Relaxed structures: Pm-3m TlBr(110) on P3221 SiO2(10-10)

5 cells of TlBr(110) on 4 of SiO2(10-10), with [1-10] along [0001]; the film is strained by −1.3% and −3.7% in the plane and +2.4% along its normal. The learned potential PET-MAD placed the film on the substrate, for up to three pairs of terminations. DFT then relaxed up to 6 Å on each side of the interface, with the rest of the substrate held and the rest of the film rigid, and the same atoms of each slab alone.

The interface (35 Br, 120 O, 60 Si and 35 Tl atoms), relaxed in r2SCAN+rVV10:
250
Lattice="0 5.3827 0 -19.496 0 0 0 0 56" pbc="T T F"
O -15.023 4.505 7.494
O -10.149 4.505 7.494
O -5.275 4.505 7.494
O -0.401 4.505 7.494
Si -14.653 3.753 8.745
Si -9.779 3.753 8.745
Si -4.905 3.753 8.745
Si -0.031 3.753 8.745
O -15.361 2.419 9.287
O -10.487 2.419 9.287
O -5.613 2.419 9.287
O -0.739 2.419 9.287
O -18.421 4.196 9.841
O -13.547 4.196 9.841
O -8.673 4.196 9.841
O -3.799 4.196 9.841
O -17.368 1.178 10.431
O -12.494 1.178 10.431
O -7.62 1.178 10.431
O -2.746 1.178 10.431
Si -15.901 1.794 10.677
Si -11.027 1.794 10.677
Si -6.153 1.794 10.677
Si -1.279 1.794 10.677
Si -18.336 5.38 10.952
Si -13.462 5.38 10.952
Si -8.588 5.38 10.952
Si -3.714 5.38 10.952
O -14.941 0.599 11.183
O -10.067 0.599 11.183
O -5.193 0.599 11.183
O -0.319 0.599 11.183
O -15.934 2.972 11.779
O -11.06 2.972 11.779
O -6.186 2.972 11.779
O -1.312 2.972 11.779
O -17.8 4.76 12.336
O -12.926 4.76 12.336
O -8.052 4.76 12.336
O -3.178 4.76 12.336
Si -16.877 3.579 12.939
Si -12.003 3.579 12.939
Si -7.129 3.579 12.939
Si -2.255 3.579 12.939
O -17.82 2.396 13.503
O -12.946 2.396 13.503
O -8.072 2.396 13.503
O -3.198 2.396 13.503
O -15.952 4.193 14.104
O -11.078 4.193 14.104
O -6.204 4.193 14.104
O -1.33 4.193 14.104
O -14.967 1.19 14.672
O -10.093 1.19 14.672
O -5.219 1.19 14.672
O -0.345 1.19 14.672
Si -18.364 1.794 14.898
Si -13.49 1.794 14.898
Si -8.616 1.794 14.898
Si -3.742 1.794 14.898
Si -15.927 0 15.198
Si -11.053 0 15.198
Si -6.179 0 15.198
Si -1.305 0 15.198
O -17.404 0.604 15.424
O -12.53 0.604 15.424
O -7.656 0.604 15.424
O -2.782 0.604 15.424
O -18.389 2.984 15.992
O -13.515 2.984 15.992
O -8.641 2.984 15.992
O -3.767 2.984 15.992
O -15.384 4.779 16.59
O -10.51 4.779 16.59
O -5.636 4.779 16.59
O -0.762 4.779 16.59
Si -19.323 3.588 17.159
Si -14.449 3.588 17.159
Si -9.575 3.588 17.159
Si -4.701 3.588 17.159
O -15.384 2.398 17.727
O -10.51 2.398 17.727
O -5.636 2.398 17.727
O -0.762 2.398 17.727
O -18.389 4.193 18.325
O -13.515 4.193 18.325
O -8.641 4.193 18.325
O -3.767 4.193 18.325
O -17.404 1.19 18.893
O -12.53 1.19 18.893
O -7.656 1.19 18.893
O -2.782 1.19 18.893
Si -15.927 1.794 19.119
Si -11.053 1.794 19.119
Si -6.179 1.794 19.119
Si -1.305 1.794 19.119
Si -18.364 0 19.419
Si -13.49 0 19.419
Si -8.616 0 19.419
Si -3.742 0 19.419
O -14.967 0.604 19.645
O -10.093 0.604 19.645
O -5.219 0.604 19.645
O -0.345 0.604 19.645
O -15.952 2.984 20.213
O -11.078 2.984 20.213
O -6.204 2.984 20.213
O -1.33 2.984 20.213
O -17.821 4.779 20.811
O -12.947 4.779 20.811
O -8.073 4.779 20.811
O -3.199 4.779 20.811
Si -16.886 3.588 21.38
Si -12.012 3.588 21.38
Si -7.138 3.588 21.38
Si -2.264 3.588 21.38
O -17.821 2.398 21.948
O -12.947 2.398 21.948
O -8.073 2.398 21.948
O -3.199 2.398 21.948
O -15.952 4.193 22.546
O -11.078 4.193 22.546
O -6.204 4.193 22.546
O -1.33 4.193 22.546
O -14.967 1.19 23.114
O -10.093 1.19 23.114
O -5.219 1.19 23.114
O -0.345 1.19 23.114
Si -18.364 1.794 23.34
Si -13.49 1.794 23.34
Si -8.616 1.794 23.34
Si -3.742 1.794 23.34
Si -15.92 0.004 23.636
Si -11.051 0.003 23.636
Si -6.176 0.008 23.629
Si -1.295 5.377 23.648
O -17.4 0.6 23.854
O -12.532 0.599 23.864
O -7.657 0.599 23.862
O -2.773 0.604 23.864
O -13.494 2.987 24.427
O -18.479 2.906 24.512
O -3.79 2.938 24.483
O -8.66 2.964 24.456
O -15.321 4.819 25.017
O -10.477 4.806 25.025
O -5.557 4.838 25
O -0.75 4.772 25.046
Si -14.45 3.58 25.577
Si -9.626 3.559 25.6
Si -4.77 3.569 25.599
Si -19.399 3.54 25.681
O -15.471 2.444 26.061
O -10.649 2.43 26.116
O -5.891 2.517 26.067
O -0.922 2.497 26.378
O -18.371 4.123 26.814
O -13.486 4.109 26.787
O -8.681 4.111 26.815
O -3.818 4.066 26.841
O -17.544 1.274 27.084
O -12.716 1.256 27.22
O -7.919 1.256 27.249
Si -16.042 1.834 27.449
O -2.896 1.118 27.481
Si -11.214 1.844 27.52
Si -6.397 1.846 27.456
O -5.516 0.482 27.577
Si -13.645 0.045 27.685
Si -8.839 0.04 27.724
Si -4.013 0.005 27.737
Si -18.409 0.077 27.697
O -15.174 0.469 27.744
O -10.366 0.472 27.846
Si -1.415 1.781 27.766
O -0.427 0.485 27.979
O -15.983 2.797 28.689
O -11.136 2.841 28.736
O -6.245 2.772 28.718
O -1.382 2.686 29.07
Br -17.467 5.161 29.743
Br -13.124 5.015 29.878
Br -8.337 4.956 29.914
Br -4.082 4.99 29.971
Tl -15.06 2.354 30.71
Tl -18.925 2.55 30.669
Tl -10.707 2.141 30.827
Tl -6.427 2.193 30.874
Tl -2.746 2.422 31.104
Br -0.983 5.219 31.648
Br -16.556 2.903 33.983
Br -12.652 2.929 33.993
Br -8.739 2.937 34.029
Tl -18.542 0.156 34.085
Tl -14.664 0.22 34.14
Tl -10.691 0.231 34.146
Br -4.87 2.924 34.13
Tl -6.743 0.235 34.151
Tl -2.857 0.152 34.153
Br -0.951 2.803 34.278
Br -16.552 0.197 36.913
Br -12.652 0.197 36.913
Br -8.753 0.197 36.913
Br -4.854 0.197 36.913
Br -0.955 0.197 36.913
Tl -18.501 2.889 36.913
Tl -14.602 2.889 36.913
Tl -10.703 2.889 36.913
Tl -6.804 2.889 36.913
Tl -2.904 2.889 36.913
Tl -18.501 0.197 39.774
Tl -14.602 0.197 39.774
Tl -10.703 0.197 39.774
Tl -6.804 0.197 39.774
Tl -2.904 0.197 39.774
Br -16.552 2.889 39.774
Br -12.652 2.889 39.774
Br -8.753 2.889 39.774
Br -4.854 2.889 39.774
Br -0.955 2.889 39.774
Br -16.552 0.197 42.634
Br -12.652 0.197 42.634
Br -8.753 0.197 42.634
Br -4.854 0.197 42.634
Br -0.955 0.197 42.634
Tl -18.501 2.889 42.634
Tl -14.602 2.889 42.634
Tl -10.703 2.889 42.634
Tl -6.804 2.889 42.634
Tl -2.904 2.889 42.634
Tl -18.514 0.2 45.551
Tl -14.615 0.2 45.551
Tl -10.716 0.2 45.551
Tl -6.817 0.2 45.551
Tl -2.918 0.2 45.551
Br -16.566 2.892 45.555
Br -12.667 2.892 45.555
Br -8.768 2.892 45.555
Br -4.869 2.892 45.555
Br -0.97 2.892 45.555
Tl -18.523 2.887 48.338
Tl -14.623 2.887 48.338
Tl -10.724 2.887 48.338
Tl -6.825 2.887 48.338
Tl -2.926 2.887 48.338
Br -16.573 0.204 48.362
Br -12.674 0.204 48.362
Br -8.775 0.204 48.362
Br -4.876 0.204 48.362
Br -0.977 0.204 48.362

The strained slab of Pm-3m TlBr(110) alone (35 Br and 35 Tl atoms), relaxed in r2SCAN+rVV10:
70
Lattice="0 5.3827 0 -19.496 0 0 0 0 30.24" pbc="T T F"
Br -16.566 0.2 6.532
Br -12.662 0.199 6.534
Br -8.764 0.2 6.535
Br -4.867 0.203 6.533
Br -0.969 0.202 6.532
Tl -18.516 2.882 6.562
Tl -14.615 2.879 6.559
Tl -10.714 2.881 6.562
Tl -6.816 2.881 6.562
Tl -2.919 2.883 6.559
Tl -18.504 0.199 9.341
Tl -14.607 0.196 9.342
Tl -10.708 0.195 9.341
Tl -6.808 0.196 9.342
Tl -2.907 0.199 9.341
Br -16.559 2.887 9.341
Br -12.658 2.887 9.342
Br -8.76 2.887 9.342
Br -4.86 2.888 9.341
Br -0.96 2.891 9.341
Br -16.539 0.194 12.258
Br -12.64 0.194 12.258
Br -8.741 0.194 12.258
Br -4.842 0.194 12.258
Br -0.943 0.194 12.258
Tl -18.489 2.885 12.258
Tl -14.59 2.885 12.258
Tl -10.691 2.885 12.258
Tl -6.791 2.885 12.258
Tl -2.892 2.885 12.258
Tl -18.489 0.194 15.119
Tl -14.59 0.194 15.119
Tl -10.691 0.194 15.119
Tl -6.791 0.194 15.119
Tl -2.892 0.194 15.119
Br -16.539 2.885 15.119
Br -12.64 2.885 15.119
Br -8.741 2.885 15.119
Br -4.842 2.885 15.119
Br -0.943 2.885 15.119
Br -16.539 0.194 17.98
Br -12.64 0.194 17.98
Br -8.741 0.194 17.98
Br -4.842 0.194 17.98
Br -0.943 0.194 17.98
Tl -18.489 2.885 17.98
Tl -14.59 2.885 17.98
Tl -10.691 2.885 17.98
Tl -6.791 2.885 17.98
Tl -2.892 2.885 17.98
Tl -18.502 0.196 20.897
Tl -14.603 0.196 20.897
Tl -10.704 0.196 20.897
Tl -6.805 0.196 20.897
Tl -2.905 0.196 20.897
Br -16.554 2.888 20.901
Br -12.655 2.888 20.901
Br -8.756 2.888 20.901
Br -4.857 2.888 20.901
Br -0.957 2.888 20.901
Br -16.561 0.201 23.708
Br -12.662 0.201 23.708
Br -8.763 0.201 23.708
Br -4.864 0.201 23.708
Br -0.964 0.201 23.708
Tl -18.511 2.883 23.684
Tl -14.611 2.883 23.684
Tl -10.712 2.883 23.684
Tl -6.813 2.883 23.684
Tl -2.914 2.883 23.684

The interface (35 Br, 120 O, 60 Si and 35 Tl atoms), relaxed in r2SCAN+rVV10:
250
Lattice="0 5.3827 0 -19.496 0 0 0 0 53.76" pbc="T T F"
O -18.512 3.945 6.82
O -13.638 3.945 6.82
O -8.764 3.945 6.82
O -3.89 3.945 6.82
O -16.743 0.761 7.059
O -11.87 0.761 7.059
O -6.995 0.761 7.059
O -2.122 0.761 7.059
Si -18.028 5.165 7.61
Si -13.154 5.165 7.61
Si -8.28 5.165 7.61
Si -3.406 5.165 7.61
Si -15.658 1.584 7.828
Si -10.784 1.584 7.828
Si -5.91 1.584 7.828
Si -1.036 1.584 7.828
O -19.09 1.032 7.916
O -14.216 1.032 7.916
O -9.342 1.032 7.916
O -4.468 1.032 7.916
O -15.938 2.802 8.772
O -11.064 2.802 8.772
O -6.19 2.802 8.772
O -1.316 2.802 8.772
O -17.526 4.863 9.174
O -12.652 4.863 9.174
O -7.778 4.863 9.174
O -2.904 4.863 9.174
Si -16.86 3.586 9.869
Si -11.986 3.586 9.869
Si -7.112 3.586 9.869
Si -2.238 3.586 9.869
O -17.87 2.469 10.444
O -12.996 2.469 10.444
O -8.122 2.469 10.444
O -3.248 2.469 10.444
O -15.924 4.16 11.056
O -11.05 4.16 11.056
O -6.176 4.16 11.056
O -1.302 4.16 11.056
O -14.964 1.18 11.579
O -10.09 1.18 11.579
O -5.216 1.18 11.579
O -0.342 1.18 11.579
Si -18.367 1.802 11.824
Si -13.493 1.802 11.824
Si -8.619 1.802 11.824
Si -3.745 1.802 11.824
Si -15.927 0 12.124
Si -11.053 0 12.124
Si -6.179 0 12.124
Si -1.305 0 12.124
O -17.404 0.604 12.35
O -12.53 0.604 12.35
O -7.656 0.604 12.35
O -2.782 0.604 12.35
O -18.389 2.984 12.919
O -13.515 2.984 12.919
O -8.641 2.984 12.919
O -3.767 2.984 12.919
O -15.384 4.779 13.517
O -10.51 4.779 13.517
O -5.636 4.779 13.517
O -0.762 4.779 13.517
Si -19.323 3.588 14.085
Si -14.449 3.588 14.085
Si -9.575 3.588 14.085
Si -4.701 3.588 14.085
O -15.384 2.398 14.653
O -10.51 2.398 14.653
O -5.636 2.398 14.653
O -0.762 2.398 14.653
O -18.389 4.193 15.251
O -13.515 4.193 15.251
O -8.641 4.193 15.251
O -3.767 4.193 15.251
O -17.404 1.19 15.82
O -12.53 1.19 15.82
O -7.656 1.19 15.82
O -2.782 1.19 15.82
Si -15.927 1.794 16.046
Si -11.053 1.794 16.046
Si -6.179 1.794 16.046
Si -1.305 1.794 16.046
Si -18.364 0 16.346
Si -13.49 0 16.346
Si -8.616 0 16.346
Si -3.742 0 16.346
O -14.967 0.604 16.571
O -10.093 0.604 16.571
O -5.219 0.604 16.571
O -0.345 0.604 16.571
O -15.952 2.984 17.14
O -11.078 2.984 17.14
O -6.204 2.984 17.14
O -1.33 2.984 17.14
O -17.821 4.779 17.738
O -12.947 4.779 17.738
O -8.073 4.779 17.738
O -3.199 4.779 17.738
Si -16.886 3.588 18.306
Si -12.012 3.588 18.306
Si -7.138 3.588 18.306
Si -2.264 3.588 18.306
O -17.821 2.398 18.874
O -12.947 2.398 18.874
O -8.073 2.398 18.874
O -3.199 2.398 18.874
O -15.952 4.193 19.472
O -11.078 4.193 19.472
O -6.204 4.193 19.472
O -1.33 4.193 19.472
O -14.967 1.19 20.041
O -10.093 1.19 20.041
O -5.219 1.19 20.041
O -0.345 1.19 20.041
Si -18.364 1.794 20.266
Si -13.49 1.794 20.266
Si -8.616 1.794 20.266
Si -3.742 1.794 20.266
Si -15.927 0 20.567
Si -11.053 0 20.567
Si -6.179 0 20.567
Si -1.305 0 20.567
O -17.404 0.604 20.792
O -12.53 0.604 20.792
O -7.656 0.604 20.792
O -2.782 0.604 20.792
O -18.389 2.984 21.361
O -13.515 2.984 21.361
O -8.641 2.984 21.361
O -3.767 2.984 21.361
O -15.378 4.782 21.962
O -10.515 4.777 21.96
O -5.633 4.779 21.96
O -0.754 4.787 21.959
Si -19.339 3.578 22.521
Si -14.437 3.601 22.534
Si -9.573 3.589 22.526
Si -4.706 3.58 22.524
O -10.505 2.385 23.077
O -5.641 2.377 23.061
O -0.801 2.397 23.066
O -15.37 2.447 23.182
O -18.404 4.143 23.707
O -13.486 4.221 23.683
O -8.658 4.19 23.708
O -3.783 4.151 23.715
O -17.367 1.097 24.229
O -2.812 1.147 24.217
O -7.661 1.196 24.205
O -12.497 1.206 24.312
Si -1.347 1.773 24.449
Si -15.943 1.777 24.529
Si -11.013 1.819 24.496
Si -6.178 1.776 24.454
Si -13.444 0 24.797
Si -8.594 0.016 24.786
Si -18.399 5.361 24.781
Si -3.767 5.362 24.793
O -0.381 0.578 24.935
O -10.067 0.628 25.033
O -5.25 0.57 24.986
O -14.916 0.631 25.061
O -6.203 2.975 25.547
O -11.054 3.068 25.525
O -1.422 2.959 25.556
O -16.084 2.888 25.721
O -17.919 4.714 26.184
O -12.962 4.747 26.21
O -3.242 4.745 26.197
O -7.987 4.793 26.156
Si -2.56 3.346 26.643
Si -17.376 3.272 26.665
Si -7.301 3.417 26.651
Si -11.962 3.579 26.765
O -18.346 2.078 26.906
O -3.492 2.178 27.089
O -8.229 2.279 27.183
O -12.643 2.442 27.604
Tl -14.719 1.197 27.937
Br -10.5 4.679 28.137
Br -6.059 4.113 28.5
Br -1.423 4.001 28.567
Br -16.617 3.84 28.773
Tl -18.833 1.237 29.016
Tl -3.758 1.187 29.121
Tl -8.112 1.298 29.238
Tl -11.667 2.059 29.886
Br -13.45 4.742 30.131
Br -1.74 2.049 32.421
Br -17.362 2.051 32.435
Br -5.624 2.074 32.404
Tl -15.398 4.743 32.536
Br -9.461 2.107 32.608
Tl -19.219 4.743 32.56
Tl -3.648 4.745 32.562
Tl -7.567 4.769 32.587
Tl -11.525 4.781 32.657
Br -13.435 2.076 32.758
Tl -19.279 2.069 35.368
Tl -15.379 2.069 35.368
Tl -11.48 2.069 35.368
Tl -7.581 2.069 35.368
Tl -3.682 2.069 35.368
Br -17.329 4.76 35.368
Br -13.43 4.76 35.368
Br -9.531 4.76 35.368
Br -5.631 4.76 35.368
Br -1.732 4.76 35.368
Br -17.329 2.069 38.228
Br -13.43 2.069 38.228
Br -9.531 2.069 38.228
Br -5.631 2.069 38.228
Br -1.732 2.069 38.228
Tl -19.279 4.76 38.228
Tl -15.379 4.76 38.228
Tl -11.48 4.76 38.228
Tl -7.581 4.76 38.228
Tl -3.682 4.76 38.228
Tl -19.279 2.069 41.089
Tl -15.379 2.069 41.089
Tl -11.48 2.069 41.089
Tl -7.581 2.069 41.089
Tl -3.682 2.069 41.089
Br -17.329 4.76 41.089
Br -13.43 4.76 41.089
Br -9.531 4.76 41.089
Br -5.631 4.76 41.089
Br -1.732 4.76 41.089
Br -17.344 2.072 44.01
Br -13.445 2.072 44.01
Br -9.545 2.072 44.01
Br -5.646 2.072 44.01
Br -1.747 2.072 44.01
Tl -19.292 4.763 44.006
Tl -15.393 4.763 44.006
Tl -11.493 4.763 44.006
Tl -7.594 4.763 44.006
Tl -3.695 4.763 44.006
Tl -19.3 2.067 46.793
Tl -15.401 2.067 46.793
Tl -11.502 2.067 46.793
Tl -7.603 2.067 46.793
Tl -3.703 2.067 46.793
Br -17.351 4.767 46.817
Br -13.451 4.767 46.817
Br -9.552 4.767 46.817
Br -5.653 4.767 46.817
Br -1.754 4.767 46.817
